Relaxed point defects in CdSnTe2 (R3m)

Each is one defect in a periodic cell, named by the atoms that it adds and removes. Nearby atoms may have rearranged, and its site needn't be the most stable one. Unless it was free, the lattice is the bulk crystal's, which may come from another functional.

One interstitial H atom (Cd12HSn12Te24, charge +1), loosely relaxed in r2SCAN+rVV10:
49
Lattice="-8.9399 2.5807 -7.9943 -2.235 -9.0326 -7.9943 -11.1749 1.2904 7.9943" pbc="T T T"
Te -11.218 -6.462 -13.064
Sn -8.957 -5.147 -11.554
Sn -13.433 -5.143 -11.534
Te -4.506 -7.737 -9.16
Te -11.156 -3.897 -9.197
Te -6.692 -3.87 -9.186
Te -15.583 -3.839 -9.16
Te -8.945 -0.043 -9.156
Cd -8.913 -5.156 -7.971
Cd -11.183 -1.345 -7.961
Cd -17.599 -5.31 -7.918
Cd -13.373 -5.17 -7.95
Cd -4.484 -5.163 -7.947
Cd -15.615 -1.277 -7.928
Cd -6.704 -1.314 -7.945
Cd -9.18 2.437 -7.883
Te -8.928 -5.143 -5.154
Te -17.88 -5.168 -5.102
Te -13.419 -5.15 -5.135
Te -4.469 -5.157 -5.124
Te -20.138 -1.25 -5.076
Te -15.668 -1.285 -5.105
Te -11.187 -1.318 -5.12
Te -6.711 -1.275 -5.124
Te -13.446 2.596 -5.117
Sn -8.909 -7.74 -3.626
Sn -15.662 -3.863 -3.58
Sn -6.698 -3.854 -3.603
Sn -11.177 -3.827 -3.623
Sn -17.893 0.016 -3.571
Sn -13.441 -0.006 -3.55
Sn -2.267 -3.86 -3.54
Sn -8.95 -0.006 -3.544
Sn -4.497 0.01 -3.549
H -11.245 -6.439 -2.129
Te -13.426 -2.577 -1.171
Te -8.887 -2.571 -1.169
Te -15.631 1.238 -1.172
Te -11.156 1.29 -1.169
Te -6.713 1.304 -1.202
Te -4.454 -2.576 -1.137
Te -11.167 -6.469 -0.431
Cd -13.369 -0.002 0.041
Cd -8.92 0.007 0.041
Cd -4.513 0.01 0.035
Cd -11.154 -3.604 0.098
Te -13.404 0.022 2.884
Te -8.939 0.009 2.859
Sn -11.216 1.279 4.373

One interstitial H atom (Cd12HSn12Te24, atomic moments summing to 0.5 μB), loosely relaxed in r2SCAN+rVV10:
49
Lattice="-8.9399 2.5807 -7.9943 -2.235 -9.0326 -7.9943 -11.1749 1.2904 7.9943" pbc="T T T"
Te -11.265 -6.493 -13.048
Sn -13.509 -5.179 -11.578
Sn -8.977 -5.173 -11.566
Te -4.48 -7.717 -9.165
Te -6.671 -3.852 -9.205
Te -15.631 -3.82 -9.181
Te -11.14 -3.848 -9.205
Te -8.92 -0.026 -9.164
Cd -13.38 -5.14 -8.047
Cd -8.911 -5.149 -8.018
Cd -4.452 -5.14 -7.951
Cd -6.67 -1.286 -7.951
Cd -17.634 -5.282 -7.884
Cd -15.605 -1.272 -7.913
Cd -11.141 -1.301 -7.899
Cd -9.164 2.45 -7.87
Te -13.463 -5.15 -5.232
Te -8.881 -5.126 -5.213
Te -17.865 -5.197 -5.054
Te -4.46 -5.157 -5.13
Te -11.216 -1.434 -5.077
Te -15.674 -1.291 -5.095
Te -6.719 -1.27 -5.131
Te -13.549 2.614 -5.083
Te -20.148 -1.241 -5.046
Sn -9.162 -7.618 -3.624
Sn -11.185 -4.141 -3.613
Sn -15.655 -3.869 -3.576
Sn -6.68 -3.845 -3.602
Sn -9.025 -0.06 -3.579
Sn -17.899 0.018 -3.573
Sn -13.412 0.001 -3.568
Sn -2.275 -3.825 -3.523
Sn -4.473 -0.034 -3.531
H -11.193 -6.444 -2.088
Te -13.398 -2.56 -1.174
Te -8.886 -2.603 -1.182
Te -15.606 1.272 -1.175
Te -11.19 1.281 -1.181
Te -6.665 1.301 -1.212
Te -4.434 -2.567 -1.104
Te -11.177 -6.467 -0.307
Cd -8.906 0.007 -0.05
Cd -11.15 -3.616 0.12
Cd -13.396 -0.004 0.101
Cd -4.46 0.026 0.087
Te -8.962 -0.025 2.766
Te -13.349 0.051 2.926
Sn -11.014 1.402 4.368

One interstitial H atom (Cd23HSn23Te46, charge -1), relaxed in r2SCAN+rVV10:
93
Lattice="13.4099 -2.5807 7.9943 11.1749 11.6133 0 0 2.5807 15.9886" pbc="T T T"
Cd 11.177 11.592 0.062
Te 4.464 0.011 2.887
Te 6.708 3.853 2.899
Te 8.986 7.701 2.935
Te 11.175 11.592 2.892
Sn 6.749 1.246 4.431
Sn 2.219 1.296 4.448
Sn 13.451 5.13 4.429
Sn 15.6 9.046 4.421
Sn 4.461 5.123 4.466
Sn 8.967 5.119 4.455
Sn 11.188 9.02 4.497
Te 6.7 6.396 6.815
Te 15.642 6.446 6.839
Te 8.989 10.285 6.829
Te 11.189 -1.311 6.858
Te 4.467 2.569 6.885
Te 8.941 2.551 6.888
Te 13.431 2.588 6.872
Te 11.16 6.455 6.88
Te 13.398 10.304 6.902
Te 17.867 10.313 6.851
Te 20.111 6.428 7.334
Cd 11.205 1.263 8.029
Cd 15.661 1.282 8.048
Cd 13.417 5.172 8.044
Cd 2.246 1.274 8.07
Cd 6.694 1.26 8.052
Cd 8.94 5.143 8.055
Cd 17.774 5.092 8.096
Cd 4.464 5.152 8.058
Cd 15.66 9.009 8.056
Cd 20.111 9.121 8.072
Cd 11.2 8.997 8.152
Te 2.243 1.281 10.9
Te 6.706 1.308 10.886
Te 11.166 1.305 10.868
Te 15.62 1.28 10.879
Te 17.82 5.126 10.936
Te 4.446 5.156 10.882
Te 8.941 5.153 10.881
Te 13.377 5.175 10.869
Te 15.608 9.016 10.882
Te 11.037 9.088 10.949
Te 20.106 9.062 10.908
Sn 13.392 2.599 12.422
Sn 6.696 6.409 12.423
Sn 20.11 6.431 12.385
Sn 11.151 6.508 12.422
Sn 13.333 10.295 12.432
Sn 17.838 10.336 12.405
Sn 22.36 10.341 12.409
Sn 8.551 10.531 12.367
Sn 4.469 2.577 12.455
Sn 8.947 2.582 12.471
Sn 15.601 6.446 12.474
Te 8.944 0.046 14.829
Te 13.461 0.017 14.831
Te 8.935 7.728 14.84
Te 17.826 7.702 14.808
Te 11.168 11.612 14.835
Te 15.603 11.632 14.82
Te 11.167 3.843 14.869
Te 2.235 3.858 14.866
Te 6.725 3.855 14.88
Te 15.647 3.886 14.873
Te 13.399 7.734 14.89
Cd 20.114 6.437 15.891
Cd 17.871 10.316 15.888
Cd 22.364 10.316 15.904
Cd 11.148 6.431 16.041
Cd 13.392 10.333 16.043
Cd 4.478 2.575 16.052
Cd 8.953 2.604 16.142
Cd 13.414 2.581 16.052
Cd 15.612 6.441 16.132
Cd 6.715 6.453 16.06
Cd 9.036 10.254 16.086
Te 20.089 6.296 18.711
Te 17.74 10.389 18.707
Te 22.493 10.391 18.722
Te 8.934 2.444 18.941
Te 13.432 2.612 18.876
Te 11.192 6.415 18.867
Te 15.75 6.523 18.937
Te 13.392 10.304 18.873
H 20.11 9.032 20.242
Sn 13.459 0.049 20.425
Sn 11.136 3.823 20.409
Sn 15.659 3.947 20.435
Sn 18.219 7.948 20.359
Sn 20.114 11.165 20.35
Te 17.89 5.14 22.844
